Relaxed structures from a DFT study of the reaction O-H* + Si(nPr)(OMe)3 → O-Si(nPr)(OMe)2* + MeOH (first ligand exchange) on α-cristobalite SiO2(101) with 4.9 single silanols per nm²

They can include metastable forms and reference structures, such as a clean host or a free molecule. Learned potentials proposed many of the starting structures, and made any amorphous part.

A slab (C5H28O66Si33), relaxed in r2SCAN+rVV10 with the first 40 atoms held:
132
Lattice="12.8567 0 0 -2.0524 12.6918 0 0 0 27.5" pbc="T T F"
H 7.08 2.814 6
H 3.353 5.987 6
H -0.375 9.16 6
H 8.755 12.333 6
H 1.73 0.184 6.474
H 10.859 3.357 6.474
H 7.132 6.53 6.474
H 3.405 9.703 6.474
O 5.86 1.102 7.332
O 2.133 4.275 7.332
O 11.262 7.448 7.332
O 7.535 10.621 7.332
Si 6.589 2.542 7.355
Si 2.862 5.715 7.355
Si -0.866 8.888 7.355
Si 8.264 12.061 7.355
Si 2.254 0.294 7.843
O 9.266 0.518 7.774
Si 11.383 3.467 7.843
O 5.539 3.691 7.774
Si 7.656 6.64 7.843
O 1.812 6.864 7.774
Si 3.929 9.813 7.843
O 10.942 10.037 7.774
O 0 2.816 7.898
O 9.129 5.989 7.898
O 5.402 9.162 7.898
O 1.675 12.335 7.898
Si 5.232 0.017 8.345
O 2.383 1.84 8.29
Si 1.505 3.19 8.345
O 11.512 5.013 8.29
Si 10.634 6.363 8.345
O 7.785 8.186 8.29
Si 6.907 9.536 8.345
O 4.058 11.358 8.29
O 7.806 2.577 8.414
O 4.078 5.75 8.414
O 0.351 8.923 8.414
O 9.48 12.096 8.414
Si 10.773 11.238 8.846
Si 9.109 1.72 8.851
O 10.408 2.679 8.863
Si 5.377 4.89 8.853
O 6.679 5.847 8.864
Si 1.65 8.065 8.853
O 2.952 9.021 8.865
O -0.774 12.185 8.867
O 5.254 0.634 9.842
O 1.533 3.84 9.817
O 10.679 7.011 9.82
O 6.915 10.172 9.829
O 5.19 4.299 10.345
O 10.503 10.66 10.329
O 8.954 1.149 10.352
O 1.464 7.491 10.354
O 0.163 2.116 11.24
O 9.23 5.328 11.205
Si 4.628 0.378 11.309
Si 0.899 3.559 11.266
Si 10.014 6.742 11.258
O 5.503 8.512 11.283
Si 6.286 9.932 11.294
O 1.777 11.656 11.264
O -0.152 4.734 11.622
O 8.992 7.936 11.609
O 3.613 1.581 11.681
O 5.284 11.135 11.671
Si 11.058 10.819 11.836
Si 9.451 1.366 11.879
Si 5.693 4.505 11.872
Si 1.949 7.669 11.887
O -0.332 10.152 11.913
O 10.923 0.751 12.128
O 7.172 3.897 12.091
O 3.425 7.067 12.119
O 5.81 6.073 12.233
O 9.575 2.935 12.252
Si 8.711 4.292 12.345
O 2.04 9.228 12.313
Si 1.168 10.587 12.309
O -1.632 12.37 12.255
O 5.782 0.362 12.439
Si 12.48 1.081 12.373
O 2.076 3.616 12.367
O 11.173 6.743 12.388
Si 4.972 7.444 12.383
O 7.476 9.937 12.39
O 8.393 0.615 12.828
Si 3.377 2.745 12.788
O 4.668 3.723 12.846
Si -0.369 5.875 12.751
O 0.909 6.865 12.836
Si 8.775 9.057 12.759
O 10.062 10.038 12.845
Si 5.101 12.27 12.825
O -0.126 1.748 13.84
O 8.909 4.999 13.805
O 1.179 11.257 13.773
O 5.141 8.057 13.877
H 0.798 1.759 14.136
O 2.966 2.136 14.228
H 9.804 4.942 14.167
O -0.712 5.178 14.185
H 6.04 8.27 14.16
O 8.45 8.331 14.179
H -0.33 4.309 14.35
H 8.694 7.401 14.256
O 5.057 11.662 14.312
H 3.498 1.426 14.648
H 4.36 11.058 14.619
H 2.345 8.427 15.047
H -1.242 11.755 14.968
Si 1.634 11.321 15.323
O 4.236 0.164 15.512
O 2.93 10.356 15.599
C 2.812 8.955 15.882
H 3.813 8.559 16.019
C -1.037 11.818 16.041
H 1.264 0.175 16.24
H -0.094 9.879 16.232
H 6.1 0.192 16.417
C 0.173 10.933 16.382
C 5.094 0.579 16.58
H 5.117 1.668 16.577
H 10.279 10.4 16.587
H 9.727 12.075 16.551
H 2.223 8.801 16.789
C 10.567 11.43 16.813
H 0.428 11.029 17.444
H 4.714 0.233 17.544
H 10.73 11.505 17.891

A slab (C5H28O66Si33), relaxed in r2SCAN+rVV10 with the first 40 atoms held:
132
Lattice="12.8567 0 0 -2.0524 12.6918 0 0 0 27.5" pbc="T T F"
H 7.08 2.814 6
H 3.353 5.987 6
H -0.375 9.16 6
H 8.755 12.333 6
H 1.73 0.184 6.474
H 10.859 3.357 6.474
H 7.132 6.53 6.474
H 3.405 9.703 6.474
O 5.86 1.102 7.332
O 2.133 4.275 7.332
O 11.262 7.448 7.332
O 7.535 10.621 7.332
Si 6.589 2.542 7.355
Si 2.862 5.715 7.355
Si -0.866 8.888 7.355
Si 8.264 12.061 7.355
Si 2.254 0.294 7.843
O 9.266 0.518 7.774
Si 11.383 3.467 7.843
O 5.539 3.691 7.774
Si 7.656 6.64 7.843
O 1.812 6.864 7.774
Si 3.929 9.813 7.843
O 10.942 10.037 7.774
O 0 2.816 7.898
O 9.129 5.989 7.898
O 5.402 9.162 7.898
O 1.675 12.335 7.898
Si 5.232 0.017 8.345
O 2.383 1.84 8.29
Si 1.505 3.19 8.345
O 11.512 5.013 8.29
Si 10.634 6.363 8.345
O 7.785 8.186 8.29
Si 6.907 9.536 8.345
O 4.058 11.358 8.29
O 7.806 2.577 8.414
O 4.078 5.75 8.414
O 0.351 8.923 8.414
O 9.48 12.096 8.414
Si 9.108 1.72 8.847
Si 5.378 4.894 8.85
Si 10.777 11.237 8.848
O 10.407 2.678 8.864
O 6.68 5.849 8.864
Si 1.648 8.066 8.852
O 2.954 9.017 8.865
O -0.774 12.189 8.865
O 5.245 0.642 9.831
O 1.56 3.821 9.83
O 10.648 7 9.828
O 6.929 10.164 9.832
O 8.943 1.129 10.342
O 5.193 4.32 10.348
O 1.434 7.498 10.349
O 10.543 10.659 10.334
O 0.142 2.123 11.228
Si 4.63 0.381 11.298
Si 0.915 3.544 11.279
O 9.236 5.347 11.289
Si 10.027 6.76 11.296
O 5.516 8.506 11.298
Si 6.321 9.911 11.3
O 1.848 11.633 11.316
O -0.115 4.736 11.626
O 3.605 1.571 11.667
O 9.019 7.961 11.669
O 5.301 11.112 11.672
Si -1.735 10.833 11.835
Si 9.476 1.353 11.854
Si 5.708 4.503 11.871
Si 1.965 7.652 11.87
O -0.271 10.169 11.921
O 3.442 7.012 12.004
O 10.936 0.715 12.088
O 7.175 3.861 12.071
O 9.589 2.917 12.22
O -1.578 12.393 12.228
O 5.83 6.061 12.284
O 2.106 9.201 12.317
O 5.837 0.447 12.376
Si 12.487 1.069 12.351
O 2.062 3.542 12.422
Si 8.709 4.265 12.374
O 11.219 6.752 12.386
Si 4.962 7.417 12.366
O 7.497 9.936 12.403
Si 1.227 10.565 12.376
O 8.43 0.594 12.827
Si 3.402 2.717 12.797
O 4.674 3.718 12.831
Si -0.337 5.872 12.761
O 0.95 6.85 12.841
Si 8.83 9.105 12.807
O 10.109 10.089 12.848
Si 5.108 12.293 12.75
O -0.167 1.731 13.829
O 8.812 4.851 13.883
O 5.158 7.988 13.879
O 1.2 11.2 13.855
H 4.788 8.852 14.083
H 0.713 1.626 14.213
H 9.691 5.075 14.211
O -0.675 5.167 14.188
O 4.89 11.639 14.216
O 3.132 2.076 14.262
H 6.599 2.271 14.286
H -0.352 4.27 14.318
O 8.677 8.482 14.292
H 7.887 7.96 14.459
H 1.924 11.062 14.495
H 3.823 1.522 14.655
H 7.407 12 14.882
C 6.368 2.126 15.343
O 5.616 0.915 15.524
Si 4.266 12.126 15.639
H 5.755 2.957 15.687
H 8.594 10.962 15.665
H 7.299 2.105 15.915
O 3.014 11.081 15.86
C 7.787 11.672 15.851
H 6.328 10.131 16.214
H 8.212 12.545 16.352
C 6.695 11.04 16.704
H 1.235 10.631 16.765
C 2.178 11.112 17.022
C 5.525 12.005 16.991
H 7.977 0.303 17.236
H 1.977 12.139 17.337
H 7.127 10.714 17.654
H 2.65 10.562 17.838
H 4.981 11.686 17.889
